Relaxed structures: Fe(110) on MgTiO3(10−14) (ilmenite structure)

The metal film is strained to fit the substrate, and the learned potential PET-MAD placed it. DFT then relaxed the substrate's upper half and the film's two nearest planes, with the rest of the film rigid.

The interface (24 Fe, 8 Mg, 24 O and 8 Ti atoms), relaxed in r2SCAN+rVV10:
64
Lattice="2.8329 4.1725 0 -6.1454 4.1725 0 0 0 28.2725" pbc="T T F"
O -0.934 2.451 5.5
O 1.459 4.124 6.15
O -3.63 3.217 6.184
Ti -2.428 1.843 6.478
Mg -5.585 3.898 6.618
Ti 0.164 3.041 6.797
O -0.916 4.713 7.119
Mg -2.908 4.89 7.057
O -4.874 5.633 7.176
O -1.518 2.239 8
O -2.752 6.767 8.139
O 0.715 3.429 8.873
O -3.309 4.28 8.94
Mg -1.298 3.95 9.203
Ti -4.438 6.082 9.178
Mg -1.51 1.04 9.638
Ti -1.737 7.272 9.631
O -5.668 4.873 9.895
O -0.72 5.748 9.95
O -3.394 6.539 10.678
O -1.357 2.782 10.857
O -4.026 3.564 11.597
O 0.928 4.45 11.612
Ti -3.003 2.043 11.907
Mg -3.232 8.278 11.912
Ti -0.305 3.252 12.328
Mg -3.403 5.362 12.335
O -1.41 5.028 12.623
O 0.689 1.719 12.666
O -1.966 2.543 13.391
O -3.263 7.113 13.589
O 0.224 3.715 14.295
O -3.776 4.623 14.345
Ti 1.317 2.208 14.626
Mg -1.799 4.305 14.565
Mg 0.876 5.471 14.95
Ti -4.978 3.397 15.089
O -1.113 6.018 15.327
O 0.012 1.045 15.393
O -3.822 6.811 16.194
Fe -0.501 1.456 17.345
Fe -0.836 5.361 17.262
Fe -2.252 3.263 17.483
Fe 0.931 3.533 17.566
Fe -3.912 5.09 17.554
Fe -2.502 7.225 17.658
Fe -0.871 3.036 19.41
Fe 0.506 5.152 19.384
Fe -2.104 5.571 19.428
Fe 0.117 0.209 19.453
Fe -3.553 3.524 19.46
Fe -4.564 6.409 19.486
Fe -0.394 1.554 21.406
Fe -2.914 2.25 21.406
Fe 1.023 3.64 21.406
Fe -1.498 4.336 21.406
Fe -4.018 5.031 21.406
Fe -2.602 7.117 21.406
Fe -0.946 2.945 23.425
Fe -3.466 3.64 23.425
Fe -5.987 4.336 23.425
Fe 0.471 5.031 23.425
Fe -2.05 5.727 23.425
Fe -4.57 6.422 23.425

The strained film alone (24 Fe atoms), relaxed in r2SCAN+rVV10:
24
Lattice="2.8329 4.1725 0 -6.1454 4.1725 0 0 0 28.2725" pbc="T T F"
Fe -0.817 5.338 17.445
Fe -0.434 1.428 17.546
Fe -2.224 3.247 17.458
Fe -3.949 5.144 17.543
Fe -2.544 7.234 17.545
Fe 0.976 3.525 17.552
Fe -0.865 3.075 19.414
Fe -3.541 3.516 19.423
Fe 0.546 5.169 19.406
Fe -2.12 5.596 19.415
Fe -5.986 4.338 19.466
Fe -4.565 6.418 19.461
Fe -0.394 1.554 21.406
Fe -2.914 2.25 21.406
Fe 1.023 3.64 21.406
Fe -1.498 4.336 21.406
Fe -4.018 5.031 21.406
Fe -2.602 7.117 21.406
Fe -0.946 2.945 23.425
Fe -3.466 3.64 23.425
Fe -5.987 4.336 23.425
Fe 0.471 5.031 23.425
Fe -2.05 5.727 23.425
Fe -4.57 6.422 23.425

The substrate's slab alone (8 Mg, 24 O and 8 Ti atoms), relaxed in r2SCAN+rVV10:
40
Lattice="2.8329 4.1725 0 -6.1454 4.1725 0 0 0 28.2725" pbc="T T F"
O -0.934 2.451 5.5
O 1.459 4.124 6.15
O -3.63 3.217 6.184
Ti -2.428 1.843 6.478
Mg -5.585 3.898 6.618
Ti 0.164 3.041 6.797
O -0.916 4.713 7.119
Mg -2.908 4.89 7.057
O -4.874 5.633 7.176
O -1.518 2.239 8
O -2.752 6.767 8.139
O 0.715 3.429 8.873
O -3.309 4.28 8.94
Mg -1.298 3.95 9.203
Ti -4.438 6.082 9.178
Mg -1.51 1.04 9.638
Ti -1.737 7.272 9.631
O -5.668 4.873 9.895
O -0.72 5.748 9.95
O -3.394 6.539 10.678
O -1.357 2.782 10.857
O -4.03 3.571 11.582
O 0.917 4.447 11.637
Ti -3.014 2.047 11.901
Mg -3.24 8.279 11.894
Mg -3.453 5.368 12.328
Ti -0.312 3.238 12.355
O -1.441 5.039 12.592
O 0.679 1.716 12.659
O -2 2.551 13.394
O -3.232 7.079 13.531
O 0.124 3.684 14.353
O -3.837 4.604 14.411
Mg -1.844 4.427 14.474
Ti 1.229 2.103 14.734
Mg 0.832 5.42 14.913
Ti -2.324 7.474 15.053
O -1.123 6.099 15.347
O -0.066 1.021 15.382
O -3.818 6.865 16.03

The strained film alone (24 Fe atoms), relaxed in r2SCAN+rVV10:
24
Lattice="2.8329 4.1725 0 -6.1454 4.1725 0 0 0 28.2725" pbc="T T F"
Fe -1.097 1.408 18.465
Fe 0.32 3.494 18.465
Fe -2.201 4.19 18.465
Fe -4.721 4.885 18.465
Fe -0.784 6.276 18.465
Fe -3.305 6.971 18.465
Fe 0.855 2.099 20.35
Fe -1.665 2.795 20.35
Fe -4.186 3.49 20.35
Fe 2.272 4.186 20.35
Fe -0.249 4.881 20.35
Fe -2.77 5.577 20.35
Fe -1.108 1.402 22.309
Fe 0.308 3.489 22.309
Fe -2.212 4.184 22.309
Fe -4.733 4.88 22.309
Fe -0.796 6.27 22.309
Fe -3.317 6.966 22.309
Fe 0.86 2.098 24.328
Fe -1.66 2.793 24.328
Fe -4.181 3.489 24.328
Fe 2.277 4.184 24.328
Fe -0.244 4.88 24.328
Fe -2.764 5.575 24.328
